Relaxed structures from a DFT study of Hf(NEt2)4 adsorbed on hydroxylated anatase TiO2(001), with 4.7 terminal OH per nm²

They can include metastable forms and reference structures, such as a clean host or a free molecule. Learned potentials proposed many of the starting structures, and made any amorphous part.

A slab (C16H64HfN4O156Ti72), relaxed in r2SCAN+rVV10 with the first 126 atoms held:
313
Lattice="16.0162 0 0 0 16.0162 0 0 0 36" pbc="T T F"
H 9.958 5.551 5
H 1.95 13.559 5
H 14.754 0.463 5.51
H 6.746 8.471 5.51
H 10.25 1.409 5.616
H 2.242 9.417 5.616
O 10.219 4.954 5.709
H 6.497 6.484 5.725
O 2.211 12.962 5.709
H 14.505 14.492 5.725
H 12.298 1.502 5.768
O 13.131 2.053 5.821
H 9.249 3.735 5.76
O 5.84 5.739 5.788
O 7.384 7.803 5.818
H 4.29 9.51 5.768
O 5.123 10.061 5.821
H 1.241 11.743 5.76
O 13.848 13.747 5.788
O 15.392 15.811 5.818
O 10.915 0.749 5.883
O 8.667 2.93 5.881
O 2.907 8.757 5.883
O 0.658 10.938 5.881
O 6.492 1.167 6.598
O 1.571 1.506 6.622
O 3.839 3.863 6.621
O 14.852 4.218 6.598
O 1.2 6.479 6.627
O 14.5 9.176 6.598
O 9.579 9.515 6.622
O 11.848 11.871 6.621
O 6.844 12.226 6.598
O 9.208 14.487 6.627
O 12.167 6.858 6.658
O 4.159 14.866 6.658
Ti 13.693 2.987 7.22
Ti 5.073 5.052 7.205
Ti 11.011 5.653 7.233
Ti 5.685 10.995 7.22
Ti 13.081 13.06 7.205
Ti 3.003 13.661 7.233
Ti 0.365 0.361 7.269
Ti 7.715 2.343 7.252
Ti 2.356 7.69 7.28
Ti 8.373 8.369 7.269
Ti 15.723 10.351 7.252
Ti 10.364 15.698 7.28
Ti 5.368 0.027 7.417
Ti 2.706 2.705 7.414
Ti 0.011 5.345 7.405
Ti 13.376 8.035 7.417
Ti 10.714 10.713 7.414
Ti 8.019 13.353 7.405
O 12.133 4.129 7.643
O 9.47 6.822 7.65
O 4.125 12.137 7.643
O 1.462 14.83 7.65
O 6.531 3.824 7.693
O 3.888 6.589 7.657
O 14.539 11.832 7.693
O 11.896 14.597 7.657
O 9.057 1.023 7.778
O 4.028 1.355 7.785
O 14.994 1.624 7.752
O 1.326 3.99 7.78
O 14.694 6.686 7.775
O 1.049 9.031 7.778
O 12.036 9.363 7.785
O 6.986 9.632 7.752
O 9.335 11.998 7.78
O 6.686 14.694 7.775
O 0.06 0.046 9.237
O 10.711 0.019 9.233
O 8.052 2.701 9.218
O 13.377 2.707 9.204
O 5.367 5.364 9.187
O 10.733 5.395 9.197
O 2.703 8.027 9.233
O 8.069 8.054 9.237
O 0.044 10.709 9.218
O 5.369 10.715 9.204
O 2.725 13.403 9.197
O 13.375 13.373 9.187
O 5.392 0.047 9.333
O 2.711 2.708 9.337
O 0.035 5.372 9.328
O 13.4 8.055 9.333
O 10.719 10.716 9.337
O 8.043 13.38 9.328
Ti 6.707 4.029 9.633
Ti 12.032 4.013 9.639
Ti 4.057 6.707 9.639
Ti 9.362 6.693 9.65
Ti 4.024 12.021 9.639
Ti 14.715 12.037 9.633
Ti 1.354 14.701 9.65
Ti 12.065 14.715 9.639
Ti 4.034 1.363 9.728
Ti 9.363 1.35 9.663
Ti 14.718 1.375 9.658
Ti 1.37 4.038 9.727
Ti 14.708 6.693 9.728
Ti 1.355 9.358 9.663
Ti 6.71 9.383 9.658
Ti 12.042 9.371 9.728
Ti 9.378 12.046 9.727
Ti 6.7 14.701 9.728
O 2.705 0.021 10.096
O 8.034 0.018 10.125
O 13.389 0.027 10.058
O 0.03 2.708 10.119
O 5.373 2.7 10.103
O 10.705 2.7 10.059
O 2.707 5.369 10.093
O 8.041 5.367 10.06
O 13.372 5.361 10.093
O 0.026 8.026 10.125
O 5.381 8.035 10.058
O 10.713 8.029 10.096
O 2.697 10.708 10.059
O 8.038 10.716 10.119
O 13.381 10.708 10.103
O 0.033 13.375 10.06
O 5.364 13.369 10.093
O 10.715 13.377 10.093
O 12.049 4.022 11.606
O 9.362 6.7 11.635
O 4.052 12.02 11.603
O 1.355 14.701 11.634
O 4.029 1.368 11.69
O 9.365 1.383 11.693
O 14.704 1.355 11.652
O 1.373 4.018 11.671
O 6.711 4.039 11.682
O 4.058 6.694 11.672
O 14.71 6.693 11.698
O 1.377 9.372 11.693
O 6.697 9.363 11.658
O 12.05 9.367 11.687
O 9.372 12.037 11.667
O 14.735 12.027 11.679
O 6.697 14.706 11.699
O 12.046 14.719 11.675
Ti 2.68 0.018 12.032
Ti 0.025 2.672 12.043
Ti 13.374 5.351 12.029
Ti 10.702 8.024 12.027
Ti 8.031 10.695 12.039
Ti 5.362 13.362 12.029
Ti 13.388 0.007 12.119
Ti 8.051 0.059 12.125
Ti 5.379 2.713 12.131
Ti 10.729 2.696 12.075
Ti 2.711 5.363 12.096
Ti 8.032 5.351 12.092
Ti 5.356 8.027 12.101
Ti 0.051 8.061 12.124
Ti 2.713 10.716 12.076
Ti 13.401 10.72 12.125
Ti 0.01 13.373 12.101
Ti 10.724 13.381 12.091
O 1.342 1.335 12.438
O 14.704 4.015 12.434
O 12.035 6.688 12.419
O 9.386 9.38 12.428
O 6.699 12.027 12.435
O 4.022 14.692 12.417
O 12.034 1.364 12.526
O 4.05 4.046 12.548
O 9.392 4.067 12.506
O 1.365 6.701 12.531
O 4.05 9.354 12.542
O 1.392 12.046 12.498
O 12.066 12.06 12.536
O 9.364 14.715 12.528
O 14.705 14.687 12.538
O 6.7 1.357 12.584
O 6.742 6.732 12.551
O 14.72 9.36 12.578
O 2.698 0.017 13.978
O 0.024 2.687 13.997
O 10.991 3.005 13.978
O 2.396 5.076 13.991
O 13.339 5.329 13.978
O 10.707 8.03 13.974
O 8.042 10.699 13.995
O 3.017 11.017 13.965
O 10.398 13.079 13.979
O 5.333 13.332 13.978
O 13.535 0.215 14.062
O 5.188 2.546 14.083
O 8.173 5.472 14.093
O 15.963 7.906 14.121
O 5.467 8.119 14.114
O 13.207 10.554 14.073
O 0.22 13.496 14.066
O 7.949 15.917 14.123
Ti 12.054 6.706 14.338
Ti 9.389 9.378 14.344
Ti 4.043 14.711 14.336
Ti 1.349 1.336 14.378
Ti 14.704 4.016 14.351
Ti 6.689 12.022 14.354
Ti 12.354 1.7 14.489
Ti 3.683 3.705 14.525
Ti 9.717 4.374 14.462
Ti 1.037 6.365 14.483
Ti 7.001 7.014 14.503
Ti 4.333 9.69 14.513
Ti 11.716 11.733 14.505
Ti 1.717 12.371 14.454
Ti 9.04 14.373 14.471
Ti 6.392 1.068 14.566
Ti 14.41 9.076 14.559
Ti 15.018 14.996 14.573
O 15.835 5.211 15.132
O 10.857 5.576 15.139
O 13.217 7.846 15.13
O 8.205 8.172 15.096
O 7.826 13.22 15.126
O 2.867 13.57 15.139
O 5.205 15.848 15.14
O 0.227 0.201 15.219
O 2.513 2.492 15.167
O 13.563 2.86 15.177
O 10.54 10.504 15.16
O 5.567 10.837 15.16
H 10.868 0.267 15.909
O 11.411 1.112 15.893
O 9.145 3.355 15.897
O 4.242 4.647 15.93
O 2.101 6.903 15.897
O 3.333 9.155 15.891
O 1.173 11.309 15.865
O 12.316 12.707 15.858
H 13.149 13.31 15.885
O 14.284 14.249 15.91
O 10.139 14.907 15.869
O 7.065 1.817 16.013
H 7.808 2.476 16.038
H 5.044 5.238 15.995
O 6.312 6.172 16.012
H 2.827 8.292 15.96
O 15.079 9.822 16.01
H 15.825 10.479 16.033
H 10.841 14.248 16.031
H 9.807 2.684 16.143
H 2.775 6.238 16.129
H 1.822 10.601 16.053
H 6.95 5.73 16.584
H 13.958 0.942 16.838
H 1.526 14.463 17.032
H 2.913 0.187 17.125
H 1.654 1.352 17.547
H 14.3 14.936 17.49
H 2.751 12.355 17.676
H 14.361 12.615 17.81
C 2.54 0.835 17.921
C 14.251 0.881 17.888
H 15.331 1.046 17.921
H 13.82 10.961 17.922
H 11.976 15.85 17.929
H 0.573 13.355 17.98
C 1.442 14.029 18.035
H 3.311 1.583 18.113
H 12.422 14.159 18.056
H 3.593 13.788 18.247
H 13.804 2.916 18.311
N 14.021 15.48 18.338
C 2.68 13.202 18.357
H 12.428 1.854 18.541
C 13.999 11.858 18.513
C 12.57 15.141 18.508
C 13.506 1.933 18.678
H 13.045 12.191 18.929
N 1.153 15.085 19.015
C 2.217 0.051 19.185
H 15.934 11.187 19.178
H 2.635 12.826 19.382
C 15.004 11.591 19.614
H 3.127 15.573 19.551
H 13.728 1.886 19.743
Hf 15.429 14.761 19.934
H 1.914 0.744 19.975
H 11.076 14.864 20.026
C 12.136 15.116 19.961
H 14.611 10.808 20.275
H 15.831 1.584 20.425
N 15.303 12.79 20.38
H 12.292 0.061 20.451
H 12.68 14.349 20.528
H 1.115 12.012 21.088
C 15.733 1.323 21.488
C 0.236 12.555 21.467
N 15.323 15.939 21.572
H 13.744 2.134 21.845
H 0.627 13.528 21.818
H 0.719 1.464 21.915
H 15.048 3.329 21.894
C 14.776 2.306 22.157
H 15.395 10.789 22.386
C 15.674 11.806 22.664
H 14.675 14.437 22.843
C 15.014 15.473 22.919
H 14.782 12.304 23.046
H 14.813 2.221 23.243
H 14.161 0.017 23.323
H 0.393 11.741 23.468
H 1.032 15.01 23.517
C 0.165 15.554 23.897
H 0.472 0.57 24.074
H 15.9 15.123 24.859

A slab (C16H64HfN4O156Ti72), relaxed in r2SCAN+rVV10 with the first 126 atoms held:
313
Lattice="16.0162 0 0 0 16.0162 0 0 0 36" pbc="T T F"
H 9.958 5.551 5
H 1.95 13.559 5
H 14.754 0.463 5.51
H 6.746 8.471 5.51
H 10.25 1.409 5.616
H 2.242 9.417 5.616
O 10.219 4.954 5.709
H 6.497 6.484 5.725
O 2.211 12.962 5.709
H 14.505 14.492 5.725
H 12.298 1.502 5.768
O 13.131 2.053 5.821
H 9.249 3.735 5.76
O 5.84 5.739 5.788
O 7.384 7.803 5.818
H 4.29 9.51 5.768
O 5.123 10.061 5.821
H 1.241 11.743 5.76
O 13.848 13.747 5.788
O 15.392 15.811 5.818
O 10.915 0.749 5.883
O 8.667 2.93 5.881
O 2.907 8.757 5.883
O 0.658 10.938 5.881
O 6.492 1.167 6.598
O 1.571 1.506 6.622
O 3.839 3.863 6.621
O 14.852 4.218 6.598
O 1.2 6.479 6.627
O 14.5 9.176 6.598
O 9.579 9.515 6.622
O 11.848 11.871 6.621
O 6.844 12.226 6.598
O 9.208 14.487 6.627
O 12.167 6.858 6.658
O 4.159 14.866 6.658
Ti 13.693 2.987 7.22
Ti 5.073 5.052 7.205
Ti 11.011 5.653 7.233
Ti 5.685 10.995 7.22
Ti 13.081 13.06 7.205
Ti 3.003 13.661 7.233
Ti 0.365 0.361 7.269
Ti 7.715 2.343 7.252
Ti 2.356 7.69 7.28
Ti 8.373 8.369 7.269
Ti 15.723 10.351 7.252
Ti 10.364 15.698 7.28
Ti 5.368 0.027 7.417
Ti 2.706 2.705 7.414
Ti 0.011 5.345 7.405
Ti 13.376 8.035 7.417
Ti 10.714 10.713 7.414
Ti 8.019 13.353 7.405
O 12.133 4.129 7.643
O 9.47 6.822 7.65
O 4.125 12.137 7.643
O 1.462 14.83 7.65
O 6.531 3.824 7.693
O 3.888 6.589 7.657
O 14.539 11.832 7.693
O 11.896 14.597 7.657
O 9.057 1.023 7.778
O 4.028 1.355 7.785
O 14.994 1.624 7.752
O 1.326 3.99 7.78
O 14.694 6.686 7.775
O 1.049 9.031 7.778
O 12.036 9.363 7.785
O 6.986 9.632 7.752
O 9.335 11.998 7.78
O 6.686 14.694 7.775
O 0.06 0.046 9.237
O 10.711 0.019 9.233
O 8.052 2.701 9.218
O 13.377 2.707 9.204
O 5.367 5.364 9.187
O 10.733 5.395 9.197
O 2.703 8.027 9.233
O 8.069 8.054 9.237
O 0.044 10.709 9.218
O 5.369 10.715 9.204
O 2.725 13.403 9.197
O 13.375 13.373 9.187
O 5.392 0.047 9.333
O 2.711 2.708 9.337
O 0.035 5.372 9.328
O 13.4 8.055 9.333
O 10.719 10.716 9.337
O 8.043 13.38 9.328
Ti 6.707 4.029 9.633
Ti 12.032 4.013 9.639
Ti 4.057 6.707 9.639
Ti 9.362 6.693 9.65
Ti 4.024 12.021 9.639
Ti 14.715 12.037 9.633
Ti 1.354 14.701 9.65
Ti 12.065 14.715 9.639
Ti 4.034 1.363 9.728
Ti 9.363 1.35 9.663
Ti 14.718 1.375 9.658
Ti 1.37 4.038 9.727
Ti 14.708 6.693 9.728
Ti 1.355 9.358 9.663
Ti 6.71 9.383 9.658
Ti 12.042 9.371 9.728
Ti 9.378 12.046 9.727
Ti 6.7 14.701 9.728
O 2.705 0.021 10.096
O 8.034 0.018 10.125
O 13.389 0.027 10.058
O 0.03 2.708 10.119
O 5.373 2.7 10.103
O 10.705 2.7 10.059
O 2.707 5.369 10.093
O 8.041 5.367 10.06
O 13.372 5.361 10.093
O 0.026 8.026 10.125
O 5.381 8.035 10.058
O 10.713 8.029 10.096
O 2.697 10.708 10.059
O 8.038 10.716 10.119
O 13.381 10.708 10.103
O 0.033 13.375 10.06
O 5.364 13.369 10.093
O 10.715 13.377 10.093
O 12.047 4.025 11.602
O 9.364 6.698 11.636
O 4.054 12.021 11.597
O 1.35 14.702 11.637
O 4.031 1.365 11.691
O 9.367 1.381 11.694
O 14.703 1.354 11.654
O 1.369 4.022 11.671
O 6.711 4.04 11.681
O 4.059 6.693 11.671
O 14.71 6.692 11.699
O 1.375 9.377 11.694
O 6.697 9.363 11.659
O 12.05 9.366 11.687
O 9.373 12.037 11.667
O 14.735 12.027 11.68
O 6.693 14.708 11.699
O 12.046 14.719 11.675
Ti 2.679 0.015 12.032
Ti 0.021 2.675 12.041
Ti 13.373 5.353 12.03
Ti 10.703 8.024 12.028
Ti 8.031 10.696 12.04
Ti 5.362 13.365 12.03
Ti 13.386 0.006 12.121
Ti 8.052 0.061 12.123
Ti 5.382 2.712 12.127
Ti 10.735 2.697 12.075
Ti 8.036 5.349 12.094
Ti 2.709 5.365 12.094
Ti 5.359 8.024 12.1
Ti 0.05 8.064 12.124
Ti 2.716 10.719 12.071
Ti 13.402 10.72 12.126
Ti 0.001 13.38 12.113
Ti 10.726 13.38 12.092
O 1.341 1.336 12.431
O 14.696 4.012 12.435
O 12.032 6.686 12.423
O 9.386 9.38 12.429
O 6.697 12.028 12.437
O 4.016 14.686 12.422
O 12.034 1.362 12.528
O 4.049 4.046 12.542
O 9.388 4.059 12.508
O 1.366 6.703 12.53
O 4.046 9.35 12.537
O 1.394 12.051 12.503
O 12.07 12.062 12.539
O 9.361 14.712 12.524
O 14.701 14.687 12.549
O 6.699 1.357 12.581
O 6.742 6.73 12.551
O 14.719 9.358 12.577
O 3.057 11.048 13.947
O 2.689 0.012 13.977
O 0.031 2.696 13.99
O 11.023 3.035 13.966
O 2.4 5.079 13.99
O 13.337 5.327 13.981
O 10.709 8.033 13.975
O 8.043 10.7 13.995
O 10.404 13.083 13.981
O 5.325 13.329 13.982
O 13.523 0.209 14.068
O 5.199 2.555 14.081
O 8.176 5.473 14.094
O 15.965 7.908 14.122
O 5.468 8.122 14.111
O 13.206 10.55 14.072
O 0.203 13.482 14.088
O 7.942 15.914 14.12
Ti 12.05 6.704 14.344
Ti 9.394 9.383 14.346
Ti 4.034 14.707 14.343
Ti 1.346 1.339 14.366
Ti 14.7 4.018 14.356
Ti 6.687 12.02 14.355
Ti 1.723 12.365 14.445
Ti 12.36 1.703 14.496
Ti 3.691 3.709 14.512
Ti 9.723 4.369 14.462
Ti 1.038 6.368 14.482
Ti 7.006 7.014 14.502
Ti 4.338 9.692 14.5
Ti 11.727 11.742 14.511
Ti 9.035 14.37 14.463
Ti 6.389 1.066 14.565
Ti 14.405 9.073 14.561
Ti 15.001 15.003 14.605
O 2.53 2.488 15.149
O 15.838 5.215 15.131
O 10.851 5.582 15.148
O 13.216 7.841 15.135
O 8.208 8.174 15.094
O 7.823 13.217 15.126
O 5.192 15.854 15.139
O 0.228 0.209 15.221
O 13.577 2.854 15.185
O 10.545 10.511 15.158
O 5.574 10.829 15.166
O 2.852 13.577 15.162
O 1.211 11.232 15.813
H 10.839 0.292 15.893
O 11.364 1.146 15.871
O 9.165 3.317 15.873
O 4.238 4.645 15.933
O 2.105 6.898 15.9
H 2.815 8.289 15.938
O 3.296 9.166 15.855
O 12.342 12.712 15.857
H 13.145 13.35 15.926
O 10.128 14.918 15.854
O 7.061 1.81 16.015
H 7.817 2.455 16.037
H 5.04 5.236 16
O 6.305 6.179 16.011
O 15.078 9.816 16.011
H 15.858 10.433 16.007
H 1.872 10.523 15.971
H 10.825 14.26 16.037
O 14.279 14.307 15.972
H 9.829 2.638 16.099
H 2.786 6.236 16.121
H 0.18 2.648 16.592
H 6.941 5.761 16.603
H 0.637 13.145 16.969
H 2.172 0.838 17.082
H 1.222 14.79 17.067
C 0.361 2.894 17.649
H 3.254 2.95 17.684
H 1.203 3.593 17.652
H 14.966 4.512 17.687
C 0.929 13.928 17.667
H 15.016 14.442 17.682
H 11.547 15.471 17.749
H 13.818 0.461 17.81
H 14.159 12.141 17.803
H 2.96 13.337 17.914
C 2.069 1.185 18.12
H 14.262 2.956 18.131
C 15.152 3.579 18.222
H 15.755 11.489 18.179
H 4.161 1.628 18.394
N 0.716 1.686 18.376
C 3.205 2.154 18.425
N 15.725 14.332 18.434
H 12.608 1.523 18.464
C 2.069 13.444 18.534
C 14.874 11.965 18.609
H 2.218 0.276 18.739
C 13.13 0.581 18.669
H 12.632 14.477 18.722
C 12.133 15.447 18.663
H 1.861 12.47 18.98
H 15.305 3.817 19.278
H 14.425 11.258 19.308
C 15.22 13.252 19.335
H 2.295 14.144 19.343
H 3.083 2.609 19.411
Hf 15.844 0.298 19.513
H 11.435 15.525 19.498
H 14.335 13.653 19.837
N 13.922 0.671 19.902
H 15.976 13.081 20.105
H 11.581 2.223 20.327
H 13.044 3.089 20.81
H 2.539 1.184 20.891
C 13.166 0.949 21.113
C 12.384 2.257 21.064
N 0.848 0.042 21.235
H 3.336 14.833 21.227
H 12.476 0.124 21.339
C 2.131 0.563 21.69
H 15.184 14.954 21.788
H 13.877 0.99 21.942
H 11.931 2.459 22.036
C 3.15 15.509 22.064
C 0.149 15.218 22.209
H 0.676 14.263 22.35
H 4.098 15.976 22.338
H 1.983 1.235 22.546
H 2.821 14.909 22.915
H 15.497 0.844 23.461
C 15.949 15.873 23.57
H 0.874 15.994 24.109
H 15.292 15.257 24.185

A slab (C16H64HfN4O156Ti72), relaxed in r2SCAN+rVV10 with the first 126 atoms held:
313
Lattice="16.0162 0 0 0 16.0162 0 0 0 36" pbc="T T F"
H 9.958 5.551 5
H 1.95 13.559 5
H 14.754 0.463 5.51
H 6.746 8.471 5.51
H 10.25 1.409 5.616
H 2.242 9.417 5.616
O 10.219 4.954 5.709
H 6.497 6.484 5.725
O 2.211 12.962 5.709
H 14.505 14.492 5.725
H 12.298 1.502 5.768
O 13.131 2.053 5.821
H 9.249 3.735 5.76
O 5.84 5.739 5.788
O 7.384 7.803 5.818
H 4.29 9.51 5.768
O 5.123 10.061 5.821
H 1.241 11.743 5.76
O 13.848 13.747 5.788
O 15.392 15.811 5.818
O 10.915 0.749 5.883
O 8.667 2.93 5.881
O 2.907 8.757 5.883
O 0.658 10.938 5.881
O 6.492 1.167 6.598
O 1.571 1.506 6.622
O 3.839 3.863 6.621
O 14.852 4.218 6.598
O 1.2 6.479 6.627
O 14.5 9.176 6.598
O 9.579 9.515 6.622
O 11.848 11.871 6.621
O 6.844 12.226 6.598
O 9.208 14.487 6.627
O 12.167 6.858 6.658
O 4.159 14.866 6.658
Ti 13.693 2.987 7.22
Ti 5.073 5.052 7.205
Ti 11.011 5.653 7.233
Ti 5.685 10.995 7.22
Ti 13.081 13.06 7.205
Ti 3.003 13.661 7.233
Ti 0.365 0.361 7.269
Ti 7.715 2.343 7.252
Ti 2.356 7.69 7.28
Ti 8.373 8.369 7.269
Ti 15.723 10.351 7.252
Ti 10.364 15.698 7.28
Ti 5.368 0.027 7.417
Ti 2.706 2.705 7.414
Ti 0.011 5.345 7.405
Ti 13.376 8.035 7.417
Ti 10.714 10.713 7.414
Ti 8.019 13.353 7.405
O 12.133 4.129 7.643
O 9.47 6.822 7.65
O 4.125 12.137 7.643
O 1.462 14.83 7.65
O 6.531 3.824 7.693
O 3.888 6.589 7.657
O 14.539 11.832 7.693
O 11.896 14.597 7.657
O 9.057 1.023 7.778
O 4.028 1.355 7.785
O 14.994 1.624 7.752
O 1.326 3.99 7.78
O 14.694 6.686 7.775
O 1.049 9.031 7.778
O 12.036 9.363 7.785
O 6.986 9.632 7.752
O 9.335 11.998 7.78
O 6.686 14.694 7.775
O 0.06 0.046 9.237
O 10.711 0.019 9.233
O 8.052 2.701 9.218
O 13.377 2.707 9.204
O 5.367 5.364 9.187
O 10.733 5.395 9.197
O 2.703 8.027 9.233
O 8.069 8.054 9.237
O 0.044 10.709 9.218
O 5.369 10.715 9.204
O 2.725 13.403 9.197
O 13.375 13.373 9.187
O 5.392 0.047 9.333
O 2.711 2.708 9.337
O 0.035 5.372 9.328
O 13.4 8.055 9.333
O 10.719 10.716 9.337
O 8.043 13.38 9.328
Ti 6.707 4.029 9.633
Ti 12.032 4.013 9.639
Ti 4.057 6.707 9.639
Ti 9.362 6.693 9.65
Ti 4.024 12.021 9.639
Ti 14.715 12.037 9.633
Ti 1.354 14.701 9.65
Ti 12.065 14.715 9.639
Ti 4.034 1.363 9.728
Ti 9.363 1.35 9.663
Ti 14.718 1.375 9.658
Ti 1.37 4.038 9.727
Ti 14.708 6.693 9.728
Ti 1.355 9.358 9.663
Ti 6.71 9.383 9.658
Ti 12.042 9.371 9.728
Ti 9.378 12.046 9.727
Ti 6.7 14.701 9.728
O 2.705 0.021 10.096
O 8.034 0.018 10.125
O 13.389 0.027 10.058
O 0.03 2.708 10.119
O 5.373 2.7 10.103
O 10.705 2.7 10.059
O 2.707 5.369 10.093
O 8.041 5.367 10.06
O 13.372 5.361 10.093
O 0.026 8.026 10.125
O 5.381 8.035 10.058
O 10.713 8.029 10.096
O 2.697 10.708 10.059
O 8.038 10.716 10.119
O 13.381 10.708 10.103
O 0.033 13.375 10.06
O 5.364 13.369 10.093
O 10.715 13.377 10.093
O 12.065 4.009 11.599
O 9.356 6.696 11.639
O 4.041 12.03 11.606
O 1.357 14.705 11.636
O 4.042 1.36 11.687
O 9.383 1.37 11.694
O 14.704 1.357 11.659
O 1.368 4.024 11.665
O 6.731 4.016 11.679
O 4.037 6.712 11.675
O 14.7 6.701 11.699
O 1.36 9.389 11.693
O 6.699 9.36 11.654
O 12.043 9.371 11.69
O 9.379 12.029 11.669
O 14.72 12.048 11.682
O 6.706 14.698 11.698
O 12.069 14.7 11.672
Ti 2.695 0.015 12.027
Ti 0.023 2.687 12.039
Ti 13.37 5.355 12.03
Ti 10.692 8.021 12.03
Ti 8.032 10.681 12.041
Ti 5.366 13.36 12.029
Ti 13.365 0.018 12.102
Ti 8.062 0.053 12.123
Ti 5.396 2.711 12.124
Ti 10.722 2.714 12.077
Ti 2.719 5.369 12.087
Ti 8.011 5.369 12.112
Ti 5.378 8.016 12.122
Ti 0.043 8.069 12.121
Ti 2.727 10.702 12.079
Ti 13.389 10.721 12.128
Ti 0.029 13.356 12.094
Ti 10.719 13.369 12.094
O 1.377 1.37 12.429
O 14.711 4.023 12.438
O 12.025 6.675 12.42
O 9.357 9.35 12.43
O 6.694 12.021 12.433
O 4.029 14.697 12.419
O 12.054 1.344 12.543
O 9.406 4.05 12.505
O 4.065 4.054 12.536
O 1.352 6.7 12.518
O 6.689 6.675 12.547
O 4.028 9.372 12.532
O 1.385 12.071 12.511
O 12.058 12.052 12.546
O 9.381 14.712 12.529
O 6.711 1.348 12.575
O 14.71 9.367 12.58
O 14.753 14.741 12.551
O 2.701 0.022 13.975
O 0.039 2.694 13.996
O 11.048 3.031 13.96
O 2.385 5.059 13.971
O 13.33 5.316 13.982
O 10.713 8.028 13.971
O 8.041 10.701 13.996
O 2.991 11.017 13.981
O 10.398 13.073 13.988
O 5.334 13.338 13.977
O 13.476 0.111 14.114
O 5.201 2.544 14.072
O 8.198 5.462 14.088
O 15.956 7.907 14.116
O 5.519 8.221 14.066
O 13.207 10.561 14.083
O 0.17 13.482 14.095
O 7.957 15.912 14.116
Ti 1.385 1.373 14.346
Ti 12.047 6.701 14.343
Ti 4.048 14.715 14.339
Ti 14.698 4.014 14.356
Ti 9.362 9.345 14.363
Ti 6.7 12.028 14.35
Ti 12.344 1.685 14.508
Ti 3.716 3.729 14.505
Ti 9.729 4.368 14.459
Ti 1.028 6.361 14.452
Ti 4.354 9.71 14.508
Ti 11.696 11.711 14.521
Ti 1.715 12.381 14.466
Ti 9.05 14.374 14.479
Ti 15.014 15.024 14.501
Ti 6.404 1.066 14.554
Ti 6.986 6.985 14.597
Ti 14.403 9.076 14.562
O 0.2 0.167 15.095
O 15.83 5.215 15.127
O 13.214 7.841 15.134
O 7.826 13.228 15.131
O 2.853 13.586 15.143
O 5.212 15.852 15.134
O 2.541 2.497 15.16
O 13.584 2.822 15.163
O 10.854 5.584 15.164
O 8.246 8.193 15.189
O 10.54 10.484 15.165
O 5.563 10.875 15.181
O 4.32 4.718 15.845
O 2.155 6.904 15.819
H 10.833 0.287 15.949
O 11.326 1.157 15.878
O 9.222 3.275 15.858
H 5.131 5.356 15.903
H 2.875 8.3 15.923
O 3.406 9.149 15.917
O 1.149 11.362 15.903
O 12.245 12.665 15.924
O 10.121 14.907 15.89
O 7.093 1.81 15.994
H 7.865 2.438 16.005
H 9.887 2.577 16.035
H 2.867 6.247 15.95
O 6.248 6.299 15.964
O 15.084 9.82 16.007
H 15.831 10.476 16.035
H 13.051 13.252 15.989
O 14.323 14.177 16.008
H 10.801 14.243 16.111
H 1.816 10.695 16.152
H 14.961 13.717 16.566
H 7.74 9.912 16.814
H 8.738 5.841 17.225
H 9.26 10.669 17.34
H 7.781 11.614 17.3
H 6.359 4.049 17.51
C 8.184 10.623 17.513
H 8.694 7.551 17.571
H 6.666 6.467 17.759
H 5.602 11.205 17.85
H 8.06 3.81 17.909
H 3.091 7.074 17.919
C 8.639 6.565 18.038
H 4.583 7.93 18.155
C 7.066 3.941 18.333
H 4.507 6.159 18.394
N 7.26 6.448 18.612
H 10.702 6.614 18.578
C 3.977 7.101 18.55
H 3.721 9.907 18.749
H 6.811 3.029 18.873
C 7.888 10.212 18.945
C 5.583 10.988 18.925
C 9.748 6.375 19.05
H 8.513 9.332 19.199
N 6.485 9.885 19.218
H 3.543 11.603 19.175
C 7.007 5.127 19.273
C 4.152 10.714 19.343
H 9.812 5.344 19.402
H 5.957 11.891 19.433
H 8.227 11.006 19.629
H 6.017 5.188 19.739
H 9.623 7.03 19.915
C 3.567 7.301 19.998
Hf 6.495 8.063 20.034
H 7.731 5.019 20.082
H 2.822 8.107 20.065
H 3.065 6.388 20.345
H 4.09 10.445 20.4
N 4.703 7.62 20.85
H 10.347 8.979 21.034
N 7.733 8.164 21.618
H 8.234 10.172 21.631
H 7.123 6.195 21.903
H 8.845 6.426 22.124
C 10.025 9.067 22.074
C 8.516 9.263 22.166
C 7.867 6.888 22.324
C 4.333 7.751 22.255
H 3.439 8.387 22.33
H 3.239 5.881 22.496
H 10.545 9.919 22.515
H 10.35 8.17 22.604
H 5.134 8.282 22.775
H 4.95 5.782 22.92
C 4.066 6.422 22.956
H 8.235 9.434 23.213
C 7.653 6.95 23.832
H 3.81 6.589 24.005
H 6.708 7.434 24.081
H 7.639 5.94 24.245
H 8.457 7.497 24.328
